Relaxed crystal structures

Mg2SbI (Cmcm), relaxed in r2SCAN+rVV10:
{"group": "Cmcm", "cell": {"a": 4.513, "b": 7.567, "c": 15.161}, "sites": [["Sb", "4a", 0, 0, 0], ["Mg", "8f", 0, 0.3352, 0.082], ["I", "4c", 0, 0.4783, 0.25]]}

Mg6Sb3P (Ia-3), relaxed in r2SCAN+rVV10:
{"group": "Ia-3", "cell": {"a": 12.946}, "sites": [["Mg", "48e", 0.3777, 0.1482, 0.3738], ["P", "8b", 0.25, 0.25, 0.25], ["Sb", "24d", 0.9818, 0, 0.25]]}

MgSb2S4 (C2/m), relaxed in r2SCAN+rVV10:
{"group": "C2/m", "cell": {"a": 12.656, "b": 3.796, "c": 15.446, "beta": 115.1}, "sites": [["Mg", "2a", 0, 0, 0], ["Mg", "2d", 0, 0.5, 0.5], ["Sb", "4i", 0.3613, 0, 0.1258], ["Sb", "4i", 0.2284, 0.5, 0.3707], ["S", "4i", 0.013, 0, 0.1726], ["S", "4i", 0.1534, 0.5, 0.0391], ["S", "4i", 0.3387, 0, 0.3313], ["S", "4i", 0.1186, 0, 0.4638]]}

MgSb2S4 (C2/m), relaxed in r2SCAN+rVV10:
{"group": "C2/m", "cell": {"a": 12.53, "b": 3.787, "c": 8.034, "beta": 108.55}, "sites": [["Mg", "2a", 0, 0, 0], ["Sb", "4i", 0.7529, 0, 0.2404], ["S", "4i", 0.1374, 0, 0.3163], ["S", "4i", 0.377, 0, 0.0636]]}

Mg3Sb4S9 (C2/m), relaxed in r2SCAN+rVV10:
{"group": "C2/m", "cell": {"a": 12.521, "b": 3.823, "c": 14.878, "beta": 100.25}, "sites": [["Mg", "4i", 0.1569, 0, 0.0567], ["Mg", "2d", 0, 0.5, 0.5], ["Sb", "4i", 0.4537, 0, 0.1682], ["Sb", "4i", 0.2579, 0.5, 0.3739], ["S", "2b", 0, 0.5, 0], ["S", "4i", 0.0962, 0, 0.2137], ["S", "4i", 0.2929, 0.5, 0.1023], ["S", "4i", 0.3883, 0, 0.342], ["S", "4i", 0.1324, 0, 0.467]]}

MgSb2S4 (Cmc21), relaxed in r2SCAN+rVV10:
{"group": "Cmc2_1", "cell": {"a": 3.794, "b": 12.654, "c": 14.034}, "sites": [["Mg", "4a", 0, 0.8804, 0], ["Sb", "4a", 0, 0.1767, 0.1242], ["Sb", "4a", 0, 0.5846, 0.8693], ["S", "4a", 0, 0.8051, 0.1705], ["S", "4a", 0, 0.5173, 0.0344], ["S", "4a", 0, 0.9545, 0.8305], ["S", "4a", 0, 0.2463, 0.96]]}

MgSb2S4 (Pbam), relaxed in r2SCAN+rVV10:
{"group": "Pbam", "cell": {"a": 12.637, "b": 7.964, "c": 3.729}, "sites": [["Mg", "2a", 0, 0, 0], ["Sb", "4h", 0.246, -0.0198, 0.5], ["S", "4g", 0.1673, 0.8014, 0], ["S", "4h", 0.0933, 0.1653, 0.5]]}
